Relaxed point defects in Al4SiC4 (P63mc)

Each is one defect in a periodic cell, named by the atoms that it adds and removes. Nearby atoms may have rearranged, and its site needn't be the most stable one. Unless it was free, the lattice is the bulk crystal's, which may come from another functional.

One interstitial H atom (Al56C56HSi14, charge +1), loosely relaxed in r2SCAN:
127
Lattice="-6.5521 -5.6743 0 -8.1901 2.8371 0 -1.638 2.8371 -21.687" pbc="T T T"
Al -9.771 -0.077 -21.659
Al -11.51 2.935 -21.655
Al -11.485 -0.943 -19.886
Al -13.115 1.883 -19.881
Al -6.561 1.89 -19.901
Al -3.29 1.934 -19.853
Al -8.197 4.724 -19.896
Al -8.159 -0.954 -19.848
Al -9.854 1.882 -19.714
C -8.188 -2.84 -19.564
C -13.117 -0.002 -19.572
C -9.827 -0.02 -19.575
C -6.546 0.007 -19.567
C -8.209 2.827 -19.589
C -4.939 2.846 -19.57
C -11.485 2.857 -19.574
Si -8.193 -2.837 -17.7
Si -13.117 0.003 -17.706
Si -9.836 -0.022 -17.695
Si -6.555 0.01 -17.703
Si -8.191 2.844 -17.704
Si -4.936 2.846 -17.705
Si -11.496 2.856 -17.695
C -14.744 -0.945 -17.119
C -11.471 -0.94 -17.12
C -8.189 -0.942 -17.12
C -13.108 1.899 -17.119
C -9.835 1.895 -17.148
C -6.558 1.9 -17.119
C -3.284 1.901 -17.122
Al -14.739 -0.946 -15.152
Al -11.464 -0.944 -15.153
Al -8.183 -0.944 -15.152
Al -4.911 -0.945 -15.152
Al -9.826 1.893 -15.165
Al -6.551 1.894 -15.152
Al -3.275 1.896 -15.153
C -8.19 -2.837 -14.191
C -13.105 -0.001 -14.191
C -9.828 0.002 -14.196
C -6.55 0.001 -14.19
C -3.274 -0.001 -14.196
C -8.193 2.835 -14.194
C -4.914 2.837 -14.19
Al -13.106 -1.893 -13.166
Al -9.83 -1.892 -13.167
Al -6.554 -1.893 -13.165
Al -11.467 0.945 -13.167
Al -8.195 0.945 -13.167
Al -4.917 0.944 -13.167
Al -9.831 3.779 -13.168
C -13.099 -1.897 -11.264
C -9.822 -1.896 -11.264
C -6.546 -1.896 -11.262
C -11.46 0.941 -11.264
C -8.184 0.941 -11.263
C -4.908 0.94 -11.263
C -1.633 0.941 -11.264
Al -8.183 -2.84 -10.904
Al -13.097 -0.003 -10.904
Al -9.821 -0.003 -10.904
Al -6.545 -0.004 -10.904
Al -3.268 -0.004 -10.904
Al -8.184 2.833 -10.904
Al -4.907 2.833 -10.906
Al -13.097 -1.893 -9.073
Al -9.822 -1.893 -9.069
Al -6.545 -1.893 -9.068
Al -11.459 0.944 -9.07
Al -8.183 0.945 -9.067
Al -4.907 0.945 -9.071
Al -1.632 0.945 -9.07
C -11.459 -2.838 -8.742
C -8.183 -2.837 -8.742
C -13.095 -0.001 -8.743
C -9.82 0 -8.743
C -6.543 0 -8.742
C -3.268 0 -8.741
C -8.182 2.839 -8.743
Si -11.455 -2.841 -6.884
Si -8.18 -2.841 -6.885
Si -4.9 -2.841 -6.886
Si -9.817 -0.003 -6.885
Si -6.539 -0.002 -6.884
Si -3.265 -0.003 -6.883
Si -8.179 2.837 -6.886
C -13.099 -1.896 -6.281
C -9.825 -1.896 -6.283
C -6.545 -1.898 -6.29
C -11.46 0.941 -6.282
C -8.185 0.944 -6.29
C -4.909 0.942 -6.28
C -1.634 0.941 -6.281
Al -13.098 -1.889 -4.325
Al -9.836 -1.895 -4.333
Al -6.528 -1.903 -4.345
Al -3.27 -1.887 -4.328
Al -8.192 0.976 -4.344
Al -4.907 0.951 -4.325
Al -1.634 0.952 -4.327
C -11.461 -2.832 -3.323
C -8.177 -2.829 -3.338
C -4.903 -2.83 -3.331
C -9.816 0.01 -3.34
C -6.541 0.008 -3.344
C -3.271 0.007 -3.326
C -8.185 2.844 -3.332
Al -8.148 -0.919 -2.446
Al -9.812 -3.78 -2.329
Al -6.539 -3.775 -2.33
Al -11.454 -0.931 -2.331
Al -4.908 -0.94 -2.33
Al -1.631 -0.934 -2.328
Al -6.548 1.896 -2.33
H -9.22 -1.533 -0.676
C -8.27 -0.983 -0.482
C -9.817 -3.754 -0.405
C -6.515 -3.785 -0.414
C -11.439 -0.94 -0.407
C -4.951 -0.942 -0.41
C -1.653 -0.9 -0.409
C -6.577 1.864 -0.41
Al -11.487 -2.845 -0.053
Al -4.898 -2.836 -0.05
Al -3.305 0.02 -0.053
Al -6.557 -5.667 -0.044
Al -6.598 -0.023 -0.02

One interstitial H atom (Al56C56HSi14, charge -1), loosely relaxed in r2SCAN:
127
Lattice="-6.5521 -5.6743 0 -8.1901 2.8371 0 -1.638 2.8371 -21.687" pbc="T T T"
Al -11.467 -0.945 -19.899
Al -8.194 -0.939 -19.885
Al -13.1 1.897 -19.882
Al -9.829 1.895 -19.9
Al -6.551 1.896 -19.898
Al -3.278 1.897 -19.899
Al -8.191 4.728 -19.883
C -8.194 -2.834 -19.584
C -13.104 0.001 -19.585
C -9.837 0.006 -19.584
C -6.553 0.004 -19.584
C -11.462 2.845 -19.584
C -8.191 2.833 -19.584
C -4.916 2.839 -19.574
Si -8.198 -2.832 -17.717
Si -13.103 0.001 -17.718
Si -9.837 0.009 -17.712
Si -6.553 0.008 -17.718
Si -11.464 2.846 -17.712
Si -8.194 2.836 -17.713
Si -4.917 2.842 -17.702
C -14.74 -0.967 -17.149
C -11.461 -0.939 -17.113
C -8.209 -0.927 -17.146
C -13.075 1.907 -17.148
C -9.824 1.9 -17.121
C -6.548 1.895 -17.114
C -3.272 1.9 -17.114
H -6.548 -1.885 -15.614
Al -8.034 -1.029 -15.18
Al -5.055 -1.032 -15.181
Al -14.741 -0.77 -15.184
Al -11.444 -0.936 -15.137
Al -9.823 1.894 -15.147
Al -6.562 1.904 -15.138
Al -3.276 1.874 -15.138
C -9.82 -0.004 -14.173
C -3.279 -0.011 -14.174
C -8.195 2.846 -14.171
C -4.915 2.832 -14.177
C -8.231 -2.854 -14.099
C -13.062 -0.022 -14.102
C -6.552 0.051 -14.095
Al -13.12 -1.896 -13.176
Al -9.826 -1.88 -13.175
Al -8.198 0.938 -13.174
Al -4.916 0.934 -13.175
Al -11.468 0.954 -13.172
Al -9.824 3.775 -13.175
Al -6.554 -1.892 -13.129
C -13.106 -1.903 -11.25
C -9.831 -1.894 -11.249
C -6.552 -1.898 -11.227
C -11.467 0.944 -11.245
C -8.194 0.936 -11.247
C -4.909 0.94 -11.25
C -1.634 0.938 -11.248
Al -8.195 -2.845 -10.911
Al -13.097 -0.01 -10.91
Al -9.831 -0.003 -10.909
Al -6.55 0.001 -10.911
Al -3.271 -0.003 -10.91
Al -8.189 2.828 -10.911
Al -4.913 2.832 -10.914
Al -13.105 -1.898 -9.076
Al -9.83 -1.894 -9.074
Al -6.552 -1.895 -9.074
Al -11.467 0.945 -9.075
Al -8.192 0.94 -9.075
Al -4.913 0.943 -9.075
Al -1.636 0.942 -9.074
C -11.465 -2.839 -8.727
C -8.191 -2.839 -8.727
C -13.102 -0.004 -8.727
C -9.829 -0.002 -8.725
C -6.55 -0.001 -8.727
C -3.274 -0.001 -8.725
C -8.189 2.833 -8.725
Si -11.463 -2.844 -6.871
Si -8.187 -2.843 -6.871
Si -4.91 -2.843 -6.872
Si -9.825 -0.007 -6.871
Si -6.548 -0.006 -6.872
Si -3.273 -0.006 -6.871
Si -8.186 2.831 -6.871
C -13.107 -1.899 -6.267
C -9.832 -1.9 -6.266
C -6.556 -1.9 -6.267
C -11.469 0.938 -6.267
C -8.193 0.938 -6.267
C -4.918 0.938 -6.267
C -1.641 0.938 -6.267
Al -13.109 -1.893 -4.312
Al -9.834 -1.893 -4.312
Al -6.557 -1.894 -4.312
Al -3.281 -1.893 -4.312
Al -8.194 0.945 -4.312
Al -4.921 0.944 -4.312
Al -1.644 0.945 -4.312
C -11.468 -2.837 -3.331
C -8.192 -2.837 -3.33
C -4.916 -2.836 -3.331
C -9.829 0.002 -3.33
C -6.554 0.001 -3.33
C -3.278 0.001 -3.33
C -8.192 2.838 -3.331
Al -9.827 -3.78 -2.318
Al -6.549 -3.78 -2.317
Al -11.463 -0.943 -2.318
Al -8.188 -0.943 -2.319
Al -4.912 -0.944 -2.318
Al -1.635 -0.942 -2.318
Al -6.55 1.895 -2.317
C -9.83 -3.777 -0.412
C -6.553 -3.775 -0.412
C -11.466 -0.939 -0.413
C -8.191 -0.939 -0.414
C -4.914 -0.941 -0.412
C -1.638 -0.937 -0.412
C -6.554 1.897 -0.412
Al -3.278 0.005 -0.052
Al -14.742 -2.83 -0.043
Al -11.471 -2.831 -0.044
Al -8.193 -2.832 -0.046
Al -4.915 -2.835 -0.044
Al -9.83 0.006 -0.045
Al -6.554 0.005 -0.045

One interstitial P atom (Al56C56PSi14, charge -3), loosely relaxed in r2SCAN:
127
Lattice="-6.5521 -5.6743 0 -8.1901 2.8371 0 -1.638 2.8371 -21.687" pbc="T T T"
Al -11.461 -0.906 -20.006
Al -13.096 1.922 -20.008
Al -9.83 1.921 -20.008
Al -6.55 1.925 -20.009
Al -8.183 -0.897 -19.927
Al -3.287 1.92 -19.915
Al -8.174 4.753 -19.918
C -13.085 0.042 -19.66
C -9.84 0.041 -19.656
C -6.525 0.041 -19.661
C -8.192 2.843 -19.659
C -11.464 2.85 -19.657
C -4.934 2.886 -19.659
C -8.188 -2.804 -19.636
Si -8.185 -2.802 -17.778
Si -13.068 0.026 -17.802
Si -9.828 0.063 -17.797
Si -6.537 0.053 -17.805
Si -8.181 2.849 -17.802
Si -11.487 2.852 -17.8
Si -4.936 2.874 -17.803
C -14.65 -0.956 -17.305
C -8.177 -0.82 -17.301
C -3.344 1.887 -17.306
C -11.43 -0.913 -17.161
C -13.107 1.908 -17.167
C -9.829 1.947 -17.158
C -6.543 1.923 -17.166
Al -3.565 1.732 -15.353
Al -14.427 -1.102 -15.35
Al -8.181 -0.674 -15.339
Al -11.425 -0.964 -15.161
Al -4.95 -0.959 -15.168
Al -6.525 1.925 -15.159
Al -9.833 1.955 -15.156
P -8.191 -2.883 -14.98
C -13.085 -0.003 -14.176
C -9.812 0.013 -14.205
C -6.554 0.014 -14.188
C -3.303 -0.018 -14.189
C -8.181 2.825 -14.173
C -4.908 2.837 -14.162
C -8.171 -2.848 -13.228
Al -13.115 -1.894 -13.161
Al -11.467 0.927 -13.19
Al -8.191 0.921 -13.168
Al -4.906 0.94 -13.164
Al -9.876 -1.89 -13.067
Al -6.489 -1.885 -13.057
Al -9.831 3.714 -13.061
C -11.462 0.92 -11.257
Al -8.184 -2.86 -11.201
C -13.118 -1.92 -11.237
C -8.179 0.906 -11.241
C -4.907 0.93 -11.24
C -9.878 -1.886 -11.135
C -6.492 -1.89 -11.126
C -1.64 0.861 -11.132
Al -9.83 -0.006 -10.853
Al -13.077 -0.031 -10.845
Al -6.534 -0.012 -10.847
Al -3.288 -0.041 -10.849
Al -8.183 2.791 -10.849
Al -4.931 2.815 -10.848
Al -9.791 -1.935 -9.091
Al -6.581 -1.936 -9.088
Al -1.638 0.964 -9.089
Al -13.106 -1.917 -9.008
Al -11.462 0.922 -8.997
Al -8.185 0.918 -9.007
Al -4.91 0.924 -9.005
C -11.459 -2.857 -8.695
C -13.101 -0.024 -8.694
C -9.822 -0.027 -8.695
C -6.546 -0.027 -8.694
C -3.271 -0.02 -8.695
C -8.191 2.815 -8.696
C -8.186 -2.858 -8.635
Si -11.453 -2.857 -6.845
Si -8.184 -2.862 -6.825
Si -4.914 -2.86 -6.843
Si -9.82 -0.035 -6.845
Si -6.542 -0.036 -6.844
Si -3.262 -0.02 -6.844
Si -8.193 2.813 -6.846
C -13.108 -1.921 -6.253
C -11.466 0.918 -6.257
C -8.188 0.914 -6.254
C -4.911 0.92 -6.253
C -9.837 -1.914 -6.232
C -6.543 -1.917 -6.232
C -1.638 0.908 -6.232
Al -13.11 -1.9 -4.305
Al -9.833 -1.897 -4.294
Al -6.551 -1.901 -4.294
Al -3.277 -1.895 -4.307
Al -8.192 0.939 -4.306
Al -4.92 0.941 -4.305
Al -1.639 0.935 -4.294
C -11.469 -2.835 -3.334
C -8.188 -2.833 -3.331
C -4.91 -2.834 -3.335
C -9.827 0.007 -3.334
C -6.55 0.008 -3.336
C -3.276 0.002 -3.334
C -8.187 2.84 -3.335
Al -9.823 -3.767 -2.365
Al -6.546 -3.771 -2.353
Al -11.465 -0.926 -2.365
Al -8.184 -0.924 -2.364
Al -4.906 -0.926 -2.365
Al -1.626 -0.928 -2.353
Al -6.554 1.913 -2.353
C -9.825 -3.744 -0.46
C -11.463 -0.907 -0.46
C -8.189 -0.906 -0.459
C -4.912 -0.908 -0.459
C -6.549 -3.748 -0.445
C -1.633 -0.904 -0.445
C -6.554 1.931 -0.444
Al -6.551 -5.639 -0.077
Al -11.471 -2.804 -0.119
Al -8.183 -2.803 -0.121
Al -4.916 -2.805 -0.118
Al -9.827 0.044 -0.116
Al -6.553 0.041 -0.116
Al -3.27 0.035 -0.115

One interstitial P atom (Al56C56PSi14, charge -1), relaxed in r2SCAN:
127
Lattice="-6.5521 -5.6743 0 -8.1901 2.8371 0 -1.638 2.8371 -21.687" pbc="T T T"
Al -11.463 -0.934 -19.997
Al -13.097 1.895 -19.999
Al -9.829 1.895 -19.997
Al -6.549 1.898 -20.002
Al -8.183 -0.924 -19.913
Al -3.288 1.891 -19.911
Al -8.174 4.725 -19.91
C -13.087 0.015 -19.657
C -9.841 0.013 -19.656
C -6.526 0.015 -19.658
C -11.464 2.823 -19.658
C -8.19 2.817 -19.659
C -4.932 2.858 -19.659
C -8.188 -2.832 -19.644
Si -8.19 -2.829 -17.797
Si -13.071 0.002 -17.805
Si -9.835 0.038 -17.804
Si -6.536 0.027 -17.808
Si -11.488 2.823 -17.806
Si -8.181 2.825 -17.807
Si -4.935 2.848 -17.808
C -14.663 -0.979 -17.307
C -8.18 -0.855 -17.305
C -3.342 1.856 -17.31
C -11.434 -0.94 -17.166
C -13.111 1.885 -17.164
C -9.826 1.923 -17.167
C -6.544 1.903 -17.163
Al -14.462 -1.091 -15.359
Al -8.181 -0.635 -15.355
Al -3.525 1.734 -15.363
Al -11.381 -0.962 -15.174
Al -4.952 -0.995 -15.172
Al -6.545 1.896 -15.162
Al -9.836 1.965 -15.175
P -8.181 -2.841 -14.964
C -13.068 -0.025 -14.198
C -9.81 0.038 -14.198
C -6.543 0.02 -14.194
C -3.304 -0.01 -14.201
C -8.172 2.831 -14.196
C -4.918 2.834 -14.198
C -8.186 -2.834 -13.218
Al -13.126 -1.884 -13.15
Al -11.461 0.945 -13.179
Al -8.182 0.925 -13.151
Al -4.9 0.962 -13.156
Al -9.869 -1.868 -13.04
Al -6.509 -1.864 -13.037
Al -9.832 3.733 -13.043
C -11.462 0.943 -11.261
Al -8.185 -2.839 -11.161
C -13.119 -1.895 -11.239
C -8.177 0.928 -11.239
C -4.903 0.957 -11.244
C -9.88 -1.86 -11.129
C -6.49 -1.864 -11.126
C -1.639 0.877 -11.129
Al -13.076 -0.008 -10.841
Al -9.83 0.021 -10.841
Al -6.53 0.015 -10.838
Al -3.289 -0.02 -10.841
Al -8.18 2.812 -10.839
Al -4.933 2.839 -10.84
Al -9.796 -1.908 -9.087
Al -6.577 -1.909 -9.086
Al -1.637 0.979 -9.086
Al -13.107 -1.892 -9.002
Al -11.463 0.945 -8.988
Al -8.185 0.941 -9.001
Al -4.908 0.949 -8.997
C -11.461 -2.833 -8.697
C -8.186 -2.836 -8.653
C -13.102 0 -8.696
C -9.823 -0.001 -8.697
C -6.545 -0.001 -8.697
C -3.271 0.002 -8.697
C -8.19 2.837 -8.697
Si -11.455 -2.835 -6.853
Si -4.916 -2.838 -6.851
Si -9.821 -0.013 -6.852
Si -6.542 -0.011 -6.853
Si -3.261 0.001 -6.851
Si -8.191 2.834 -6.853
Si -8.183 -2.84 -6.843
C -13.108 -1.896 -6.261
C -11.467 0.94 -6.265
C -8.19 0.936 -6.261
C -4.911 0.943 -6.261
C -9.835 -1.893 -6.245
C -6.545 -1.892 -6.244
C -1.637 0.932 -6.244
Al -13.107 -1.89 -4.321
Al -9.835 -1.888 -4.314
Al -6.551 -1.891 -4.312
Al -3.277 -1.888 -4.324
Al -8.193 0.948 -4.322
Al -4.92 0.949 -4.321
Al -1.641 0.944 -4.313
C -11.468 -2.834 -3.339
C -8.189 -2.834 -3.337
C -4.911 -2.834 -3.339
C -9.827 0.008 -3.339
C -6.552 0.006 -3.339
C -3.277 0.003 -3.34
C -8.188 2.84 -3.34
Al -9.826 -3.777 -2.349
Al -6.546 -3.783 -2.339
Al -11.465 -0.937 -2.348
Al -8.185 -0.938 -2.348
Al -4.906 -0.937 -2.348
Al -1.629 -0.94 -2.34
Al -6.552 1.9 -2.339
C -9.826 -3.773 -0.454
C -11.464 -0.937 -0.454
C -8.188 -0.935 -0.454
C -4.911 -0.936 -0.453
C -6.549 -3.777 -0.443
C -1.633 -0.934 -0.443
C -6.553 1.902 -0.442
Al -11.472 -2.833 -0.103
Al -8.183 -2.832 -0.104
Al -4.917 -2.832 -0.105
Al -9.827 0.015 -0.103
Al -6.552 0.014 -0.102
Al -3.269 0.007 -0.103
Al -8.189 2.845 -0.068

One interstitial P atom (Al56C56PSi14, charge -2, atomic moments summing to 0.2 μB), loosely relaxed in r2SCAN:
127
Lattice="-6.5521 -5.6743 0 -8.1901 2.8371 0 -1.638 2.8371 -21.687" pbc="T T T"
Al -11.46 -0.916 -20.005
Al -13.094 1.911 -20.006
Al -9.827 1.911 -20.004
Al -6.547 1.914 -20.007
Al -8.181 -0.907 -19.924
Al -3.286 1.909 -19.913
Al -8.172 4.742 -19.917
C -13.084 0.032 -19.66
C -9.839 0.03 -19.658
C -6.523 0.032 -19.662
C -11.462 2.84 -19.66
C -8.189 2.833 -19.66
C -4.932 2.876 -19.661
C -8.186 -2.815 -19.643
Si -8.185 -2.812 -17.79
Si -13.07 0.016 -17.806
Si -6.533 0.042 -17.809
Si -9.83 0.052 -17.803
Si -11.484 2.841 -17.806
Si -8.18 2.839 -17.807
Si -4.935 2.865 -17.808
C -14.656 -0.965 -17.306
C -8.175 -0.835 -17.303
C -3.342 1.875 -17.311
C -11.432 -0.923 -17.164
C -13.105 1.9 -17.166
C -9.826 1.936 -17.162
C -6.542 1.914 -17.164
Al -14.458 -1.091 -15.352
Al -3.545 1.735 -15.357
Al -8.182 -0.663 -15.345
Al -11.403 -0.962 -15.168
Al -4.951 -0.977 -15.171
Al -6.539 1.911 -15.16
Al -9.837 1.96 -15.165
P -8.195 -2.863 -14.971
C -13.082 -0.015 -14.187
C -9.813 0.025 -14.2
C -6.551 0.015 -14.192
C -3.308 -0.013 -14.194
C -8.181 2.828 -14.183
C -4.916 2.836 -14.178
C -8.175 -2.844 -13.22
Al -13.124 -1.892 -13.155
Al -11.467 0.935 -13.184
Al -8.189 0.921 -13.157
Al -4.908 0.949 -13.157
Al -9.871 -1.883 -13.053
Al -6.497 -1.88 -13.044
Al -9.832 3.722 -13.05
C -11.464 0.929 -11.259
Al -8.186 -2.852 -11.178
C -13.12 -1.91 -11.237
C -8.18 0.915 -11.238
C -4.908 0.941 -11.24
C -9.881 -1.876 -11.131
C -6.492 -1.879 -11.123
C -1.641 0.866 -11.128
Al -13.078 -0.022 -10.84
Al -9.831 0.005 -10.846
Al -6.535 -0.001 -10.841
Al -3.291 -0.032 -10.844
Al -8.183 2.8 -10.842
Al -4.934 2.825 -10.842
Al -9.795 -1.924 -9.087
Al -6.58 -1.926 -9.084
Al -1.639 0.969 -9.085
Al -13.108 -1.907 -9.002
Al -11.464 0.931 -8.992
Al -8.187 0.927 -9.002
Al -4.911 0.934 -9
C -11.462 -2.848 -8.696
C -13.103 -0.015 -8.695
C -9.824 -0.017 -8.696
C -6.547 -0.017 -8.694
C -3.273 -0.012 -8.695
C -8.192 2.823 -8.696
C -8.188 -2.85 -8.644
Si -8.184 -2.854 -6.834
Si -4.915 -2.851 -6.847
Si -11.454 -2.848 -6.848
Si -9.821 -0.027 -6.848
Si -6.543 -0.026 -6.848
Si -3.263 -0.012 -6.847
Si -8.193 2.822 -6.849
C -13.108 -1.91 -6.256
C -11.467 0.926 -6.259
C -8.189 0.923 -6.256
C -4.912 0.929 -6.256
C -9.836 -1.906 -6.236
C -6.545 -1.908 -6.236
C -1.639 0.918 -6.237
Al -13.108 -1.896 -4.312
Al -9.833 -1.893 -4.302
Al -6.55 -1.897 -4.301
Al -3.275 -1.891 -4.314
Al -8.19 0.944 -4.312
Al -4.919 0.945 -4.312
Al -1.639 0.939 -4.302
C -11.468 -2.834 -3.337
C -8.187 -2.833 -3.335
C -4.909 -2.834 -3.338
C -9.825 0.008 -3.337
C -6.549 0.008 -3.338
C -3.276 0.004 -3.337
C -8.186 2.841 -3.338
Al -9.823 -3.77 -2.359
Al -11.463 -0.93 -2.359
Al -8.182 -0.93 -2.358
Al -4.904 -0.93 -2.358
Al -6.544 -3.775 -2.348
Al -1.626 -0.932 -2.348
Al -6.552 1.908 -2.348
C -9.823 -3.756 -0.459
C -11.461 -0.919 -0.459
C -8.186 -0.918 -0.458
C -4.909 -0.919 -0.458
C -6.547 -3.76 -0.445
C -1.631 -0.916 -0.446
C -6.551 1.919 -0.445
Al -6.549 -5.65 -0.075
Al -11.469 -2.815 -0.113
Al -8.181 -2.815 -0.115
Al -4.913 -2.816 -0.113
Al -9.825 0.032 -0.111
Al -6.55 0.03 -0.111
Al -3.267 0.024 -0.111

One interstitial Zn atom (Al56C56Si14Zn), loosely relaxed in r2SCAN:
127
Lattice="-6.5521 -5.6743 0 -8.1901 2.8371 0 -1.638 2.8371 -21.687" pbc="T T T"
Al -11.464 -0.925 -19.894
Al -8.184 -0.928 -19.893
Al -13.101 1.91 -19.9
Al -9.828 1.911 -19.896
Al -6.548 1.908 -19.893
Al -3.273 1.908 -19.893
Al -8.184 4.749 -19.896
C -8.187 -2.821 -19.593
C -13.102 0.021 -19.577
C -9.825 0.018 -19.593
C -6.547 0.016 -19.579
C -11.467 2.853 -19.579
C -8.188 2.855 -19.594
C -4.912 2.856 -19.593
Si -8.188 -2.816 -17.73
Si -13.101 0.027 -17.709
Si -9.822 0.023 -17.731
Si -6.546 0.021 -17.712
Si -11.47 2.86 -17.711
Si -8.19 2.859 -17.734
Si -4.911 2.861 -17.73
C -8.184 -0.929 -17.152
C -14.741 -0.926 -17.141
C -11.447 -0.922 -17.148
C -13.096 1.917 -17.093
C -9.814 1.911 -17.149
C -6.543 1.929 -17.147
C -3.266 1.925 -17.147
Al -14.707 -0.973 -15.184
Al -11.491 -0.987 -15.196
Al -8.207 -0.881 -15.197
Al -9.783 1.927 -15.191
Al -6.595 1.91 -15.191
Al -3.212 1.905 -15.19
Al -4.906 -0.939 -15.1
C -13.096 -0.085 -14.254
C -8.196 -2.807 -14.179
C -9.834 0.004 -14.188
C -6.616 0.044 -14.246
C -3.192 0.033 -14.248
C -4.896 2.823 -14.204
C -8.186 2.851 -14.162
Al -6.598 -1.928 -13.275
Al -11.43 0.896 -13.273
Al -4.917 1 -13.266
Al -13.105 -1.904 -13.192
Al -9.841 -1.896 -13.2
Al -8.181 0.95 -13.201
Al -9.827 3.788 -13.2
Zn -4.918 -0.955 -12.004
C -9.832 -1.914 -11.25
C -8.257 0.942 -11.256
C -1.599 0.963 -11.254
C -13.095 -1.972 -11.246
C -6.539 -1.899 -11.233
C -11.495 0.929 -11.229
C -4.918 0.909 -11.227
Al -8.179 -2.836 -10.906
Al -9.86 -0.022 -10.908
Al -8.194 2.816 -10.887
Al -4.904 2.797 -10.897
Al -13.111 -0.151 -10.773
Al -3.164 0.041 -10.773
Al -6.671 0.053 -10.771
Al -9.831 -1.908 -9.069
Al -13.095 -1.961 -8.985
Al -6.557 -1.906 -9.003
Al -11.474 0.924 -9.005
Al -8.25 0.941 -8.98
Al -4.916 0.929 -9.002
Al -1.605 0.967 -8.984
C -11.447 -2.863 -8.7
C -8.194 -2.83 -8.701
C -13.111 -0.039 -8.708
C -9.852 -0.031 -8.699
C -6.574 -0.002 -8.711
C -3.258 -0.009 -8.711
C -8.194 2.82 -8.691
Si -11.45 -2.851 -6.839
Si -4.915 -2.862 -6.839
Si -8.196 -2.843 -6.839
Si -9.837 -0.034 -6.837
Si -6.556 -0.012 -6.839
Si -3.269 -0.018 -6.84
Si -8.191 2.817 -6.83
C -13.109 -1.912 -6.256
C -6.557 -1.906 -6.264
C -11.475 0.927 -6.263
C -8.2 0.922 -6.256
C -4.917 0.927 -6.266
C -1.644 0.928 -6.257
C -9.831 -1.913 -6.239
Al -13.108 -1.896 -4.293
Al -9.833 -1.896 -4.284
Al -6.556 -1.893 -4.297
Al -3.282 -1.895 -4.296
Al -8.197 0.942 -4.292
Al -4.919 0.942 -4.298
Al -1.643 0.945 -4.294
C -11.469 -2.838 -3.333
C -8.188 -2.836 -3.334
C -4.915 -2.836 -3.337
C -9.831 0.003 -3.333
C -6.553 0.002 -3.337
C -3.277 0.001 -3.337
C -8.192 2.839 -3.337
Al -9.825 -3.778 -2.309
Al -6.548 -3.775 -2.308
Al -11.464 -0.937 -2.308
Al -8.183 -0.938 -2.307
Al -4.911 -0.939 -2.309
Al -1.634 -0.939 -2.308
Al -6.549 1.899 -2.308
C -9.827 -3.762 -0.412
C -6.549 -3.763 -0.41
C -11.464 -0.926 -0.409
C -8.188 -0.926 -0.41
C -4.911 -0.927 -0.412
C -1.636 -0.927 -0.411
C -6.549 1.911 -0.41
Al -6.552 -5.656 -0.041
Al -11.465 -2.819 -0.045
Al -8.189 -2.82 -0.041
Al -4.914 -2.818 -0.043
Al -9.827 0.019 -0.044
Al -6.55 0.018 -0.042
Al -3.274 0.019 -0.041
